Relaxed structures: I4/mmm Dy2O2Te(102) on Pnma Ca2Si(001)

2 cells of Dy2O2Te(102) on 3 of Ca2Si(001), with [010] along [100]; the film is strained by −1.3% and −2.7% in the plane and +1.3% along its normal. The learned potential PET-MAD placed the film on the substrate, for up to three pairs of terminations. DFT then relaxed up to 6 Å on each side of the interface, with the rest of the substrate held and the rest of the film rigid, and the same atoms of each slab alone.

The interface (60 Ca, 56 Dy, 56 O, 30 Si and 28 Te atoms), relaxed in r2SCAN+rVV10:
230
Lattice="0 7.5898 0 -14.427 0 0 0 0 60.48" pbc="T T F"
Ca -10.821 3.542 7.513
Ca -6.012 3.542 7.513
Ca -1.203 3.542 7.513
Si -13.227 1.941 8.143
Si -8.418 1.941 8.143
Si -3.609 1.941 8.143
Ca -13.233 6.577 8.158
Ca -8.424 6.577 8.158
Ca -3.615 6.577 8.158
Ca -10.822 1.074 9.632
Ca -6.013 1.074 9.632
Ca -1.204 1.074 9.632
Si -10.828 5.679 9.787
Si -6.019 5.679 9.787
Si -1.21 5.679 9.787
Ca -13.226 3.678 10.536
Ca -8.417 3.678 10.536
Ca -3.608 3.678 10.536
Ca -13.221 7.482 11.805
Ca -8.412 7.482 11.805
Ca -3.603 7.482 11.805
Si -10.82 1.921 12.477
Si -6.011 1.921 12.477
Si -1.202 1.921 12.477
Ca -10.82 4.967 12.738
Ca -6.011 4.967 12.738
Ca -1.202 4.967 12.738
Ca -13.225 2.623 14.09
Ca -8.416 2.623 14.09
Ca -3.607 2.623 14.09
Si -13.225 5.669 14.35
Si -8.416 5.669 14.35
Si -3.607 5.669 14.35
Ca -10.82 0.145 15.021
Ca -6.011 0.145 15.021
Ca -1.202 0.145 15.021
Ca -10.82 3.94 16.306
Ca -6.011 3.94 16.306
Ca -1.202 3.94 16.306
Si -13.225 1.874 16.976
Si -8.416 1.874 16.976
Si -3.607 1.874 16.976
Ca -13.225 6.418 17.237
Ca -8.416 6.418 17.237
Ca -3.607 6.418 17.237
Ca -10.82 1.172 18.589
Ca -6.011 1.172 18.589
Ca -1.202 1.172 18.589
Si -10.82 5.716 18.849
Si -6.011 5.716 18.849
Si -1.202 5.716 18.849
Ca -13.225 3.65 19.52
Ca -8.416 3.65 19.52
Ca -3.607 3.65 19.52
Ca -13.225 7.444 20.805
Ca -8.416 7.444 20.805
Ca -3.607 7.444 20.805
Si -10.82 1.921 21.476
Si -6.011 1.921 21.476
Si -1.202 1.921 21.476
Ca -10.82 4.967 21.736
Ca -6.011 4.967 21.736
Ca -1.202 4.967 21.736
Ca -13.225 2.623 23.088
Ca -8.416 2.623 23.088
Ca -3.607 2.623 23.088
Si -13.225 5.669 23.349
Si -8.416 5.669 23.349
Si -3.607 5.669 23.349
Ca -6.081 0.11 23.973
Ca -1.231 0.124 24.036
Ca -10.743 0.155 24.025
Ca -6.025 3.76 25.259
Ca -1.109 3.956 25.267
Ca -10.868 3.833 25.41
Si -8.485 1.641 25.816
Si -3.613 1.837 25.967
Si -13.191 1.969 26.089
Ca -3.667 6.494 26.214
Ca -13.154 6.605 26.23
Ca -8.474 6.189 26.292
Ca -6.282 1.012 27.592
Ca -1.189 1.058 27.746
Si -1.162 5.739 27.713
Si -6.008 5.295 27.774
Ca -10.568 1.166 27.868
Si -10.942 5.742 27.97
Ca -3.368 3.841 28.143
Ca -13.29 3.989 28.375
Ca -8.718 4.967 29.613
O -6.48 0.948 29.888
Dy -5.603 6.593 30.266
Dy -5.816 2.922 30.356
Te -3.179 1.083 30.502
O -14.1 0.902 30.575
O -13.941 4.352 30.559
Dy -0.46 6.403 30.613
O -6.863 4.774 30.886
Te -3.168 4.751 31.122
Te -9.702 2.502 31.331
Dy -0.609 2.662 31.454
Dy -12.249 0.757 31.842
Dy -12.135 4.544 31.859
O -13.193 6.426 32.285
O -13.131 2.664 32.501
O -5.993 2.706 32.502
O -5.888 6.667 32.498
Te -9.512 6.449 32.608
Dy -6.866 4.734 33.039
Dy -6.894 0.844 33.175
Dy -3.966 2.754 33.604
Dy -3.928 6.546 33.616
O -12.119 0.777 34.084
Te -1.327 0.778 34.1
O -12.091 4.578 34.093
O -4.95 0.857 34.184
O -4.953 4.649 34.167
Te -1.263 4.53 34.282
Dy -13.102 6.464 34.599
Dy -13.092 2.684 34.731
Dy -10.226 0.787 35.272
Dy -10.207 4.64 35.279
O -11.163 2.72 35.842
Te -7.536 2.715 35.835
O -3.914 2.719 35.821
O -11.163 6.515 35.842
Te -7.536 6.51 35.835
O -3.914 6.514 35.821
Dy -4.862 0.822 36.408
Dy -4.862 4.617 36.408
Dy -1.974 2.719 36.924
Dy -1.974 6.514 36.924
Te -13.724 0.818 37.504
O -10.102 0.822 37.491
O -2.924 0.823 37.511
Te -13.724 4.613 37.504
O -10.102 4.617 37.491
O -2.924 4.617 37.511
Dy -11.049 2.72 38.078
Dy -11.049 6.515 38.078
Dy -8.162 0.822 38.593
Dy -8.162 4.617 38.593
O -9.112 2.72 39.181
Te -5.485 2.715 39.174
O -1.863 2.719 39.161
O -9.112 6.515 39.181
Te -5.485 6.51 39.174
O -1.863 6.514 39.161
Dy -2.81 0.822 39.747
Dy -2.81 4.617 39.747
Dy -14.35 2.719 40.263
Dy -14.35 6.514 40.263
Te -11.672 0.818 40.844
O -8.05 0.822 40.83
Te -11.672 4.613 40.844
O -8.05 4.617 40.83
O -0.873 0.823 40.851
O -0.873 4.617 40.851
Dy -8.998 2.72 41.417
Dy -8.998 6.515 41.417
Dy -6.111 0.822 41.933
Dy -6.111 4.617 41.933
O -14.238 2.719 42.5
O -7.061 2.72 42.52
Te -3.433 2.715 42.514
O -14.238 6.514 42.5
O -7.061 6.515 42.52
Te -3.433 6.51 42.514
Dy -0.759 0.822 43.087
Dy -0.759 4.617 43.087
Dy -12.299 2.719 43.603
Dy -12.299 6.514 43.603
O -13.248 0.823 44.19
Te -9.621 0.818 44.183
O -5.999 0.822 44.17
O -13.248 4.617 44.19
Te -9.621 4.613 44.183
O -5.999 4.617 44.17
Dy -6.947 2.72 44.757
Dy -6.947 6.515 44.757
Dy -4.059 0.822 45.272
Dy -4.059 4.617 45.272
O -12.187 2.719 45.84
O -12.187 6.514 45.84
O -5.009 2.72 45.86
Te -1.382 2.715 45.853
O -5.009 6.515 45.86
Te -1.382 6.51 45.853
Dy -13.135 0.822 46.426
Dy -13.135 4.617 46.426
Dy -10.247 2.719 46.942
Dy -10.247 6.514 46.942
O -11.197 0.823 47.53
Te -7.57 0.818 47.523
O -3.948 0.822 47.509
O -11.197 4.617 47.53
Te -7.57 4.613 47.523
O -3.948 4.617 47.509
Dy -4.923 2.719 48.106
Dy -4.923 6.514 48.106
Dy -1.997 0.821 48.537
Dy -1.997 4.616 48.537
O -2.932 2.719 49.131
O -2.932 6.514 49.131
Te -13.779 2.716 49.205
O -10.124 2.719 49.199
Te -13.779 6.511 49.205
O -10.124 6.514 49.199
Dy -11.131 0.823 49.747
Dy -11.131 4.617 49.747
Dy -8.176 2.72 50.398
Dy -8.176 6.514 50.398
O -1.958 0.821 50.803
O -1.958 4.615 50.803
O -9.177 0.822 50.863
Te -5.532 0.821 50.901
O -9.177 4.617 50.863
Te -5.532 4.615 50.901
Dy -2.934 2.72 51.301
Dy -2.934 6.514 51.301
Dy -0.121 0.821 51.978
Dy -0.121 4.615 51.978
O -1.074 2.718 52.549
O -1.074 6.513 52.549
Te -11.907 2.72 52.573
Te -11.907 6.515 52.573
O -8.414 2.72 52.725
O -8.414 6.515 52.725
Dy -9.391 0.824 52.957
Dy -9.391 4.619 52.957

The strained slab of I4/mmm Dy2O2Te(102) alone (56 Dy, 56 O and 28 Te atoms), relaxed in r2SCAN+rVV10:
140
Lattice="0 7.5898 0 -14.427 0 0 0 0 35.84" pbc="T T F"
Dy -5.685 2.71 6.647
Dy -5.685 6.505 6.647
O -6.67 0.813 6.894
O -6.67 4.608 6.894
O -13.994 0.814 7.042
Te -3.186 0.814 6.997
O -13.995 4.608 7.042
Te -3.186 4.609 6.999
Dy -0.519 2.711 7.612
Dy -0.519 6.506 7.612
Dy -12.14 0.813 8.295
Dy -12.141 4.608 8.295
Te -9.573 2.711 8.695
O -5.899 2.71 8.727
Te -9.573 6.506 8.696
O -5.898 6.505 8.727
O -13.125 2.711 8.799
O -13.125 6.506 8.799
Dy -6.918 0.813 9.173
Dy -6.918 4.608 9.173
Dy -3.963 2.71 9.85
Dy -3.963 6.505 9.85
O -4.969 0.812 10.396
Te -1.305 0.813 10.382
O -4.969 4.607 10.396
Te -1.304 4.607 10.384
O -12.153 0.813 10.463
O -12.152 4.608 10.463
Dy -13.086 2.71 11.055
Dy -13.086 6.505 11.055
Dy -10.163 0.812 11.488
Dy -10.163 4.607 11.488
O -11.141 2.71 12.086
Te -7.513 2.705 12.079
O -3.891 2.709 12.065
O -11.141 6.505 12.086
Te -7.513 6.5 12.079
O -3.891 6.504 12.065
Dy -4.839 0.812 12.652
Dy -4.839 4.607 12.652
Dy -1.952 2.709 13.168
Dy -1.952 6.504 13.168
Te -13.701 0.808 13.748
O -10.079 0.812 13.735
Te -13.701 4.603 13.748
O -10.079 4.607 13.735
O -2.901 0.813 13.755
O -2.901 4.607 13.755
Dy -11.027 2.71 14.322
Dy -11.027 6.505 14.322
Dy -8.14 0.812 14.837
Dy -8.14 4.607 14.837
O -9.089 2.71 15.425
Te -5.462 2.705 15.418
O -1.84 2.709 15.405
O -9.089 6.505 15.425
Te -5.462 6.5 15.418
O -1.84 6.504 15.405
Dy -2.788 0.812 15.991
Dy -2.788 4.607 15.991
Dy -14.327 2.709 16.507
Dy -14.327 6.504 16.507
Te -11.65 0.808 17.088
O -8.028 0.812 17.074
O -0.85 0.813 17.095
Te -11.65 4.603 17.088
O -8.028 4.607 17.074
O -0.85 4.607 17.095
Dy -8.976 2.71 17.661
Dy -8.976 6.505 17.661
Dy -6.088 0.812 18.177
Dy -6.088 4.607 18.177
O -14.216 2.709 18.744
O -14.216 6.504 18.744
O -7.038 2.71 18.765
Te -3.411 2.705 18.758
O -7.038 6.505 18.765
Te -3.411 6.5 18.758
Dy -0.736 0.812 19.331
Dy -0.736 4.607 19.331
Dy -12.276 2.709 19.846
Dy -12.276 6.504 19.846
O -13.226 0.813 20.434
Te -9.598 0.808 20.427
O -5.977 0.812 20.414
O -13.226 4.607 20.434
Te -9.598 4.603 20.427
O -5.977 4.607 20.414
Dy -6.924 2.71 21.001
Dy -6.924 6.505 21.001
Dy -4.037 0.812 21.516
Dy -4.037 4.607 21.516
O -12.165 2.709 22.084
O -4.987 2.71 22.104
Te -1.359 2.705 22.097
O -12.165 6.504 22.084
O -4.987 6.505 22.104
Te -1.359 6.5 22.097
Dy -13.112 0.812 22.67
Dy -13.112 4.607 22.67
Dy -10.225 2.709 23.186
Dy -10.225 6.504 23.186
O -11.175 0.813 23.774
Te -7.547 0.808 23.767
O -3.925 0.812 23.753
O -11.175 4.607 23.774
Te -7.547 4.603 23.767
O -3.925 4.607 23.753
Dy -4.901 2.709 24.35
Dy -4.901 6.504 24.35
Dy -1.975 0.811 24.781
Dy -1.975 4.606 24.781
Te -13.757 2.707 25.449
O -10.101 2.709 25.443
O -2.909 2.709 25.375
Te -13.757 6.501 25.449
O -10.101 6.504 25.443
O -2.909 6.504 25.375
Dy -11.108 0.813 25.991
Dy -11.108 4.608 25.991
Dy -8.153 2.71 26.642
Dy -8.153 6.505 26.642
O -1.935 0.811 27.047
O -1.935 4.606 27.047
O -9.155 0.812 27.107
Te -5.509 0.811 27.145
O -9.155 4.607 27.107
Te -5.509 4.606 27.145
Dy -2.912 2.71 27.545
Dy -2.912 6.505 27.545
Dy -0.098 0.811 28.222
Dy -0.098 4.606 28.222
Te -11.884 2.71 28.817
O -1.052 2.708 28.793
Te -11.884 6.505 28.817
O -1.052 6.503 28.793
O -8.392 2.71 28.969
O -8.392 6.505 28.969
Dy -9.369 0.814 29.201
Dy -9.369 4.609 29.201
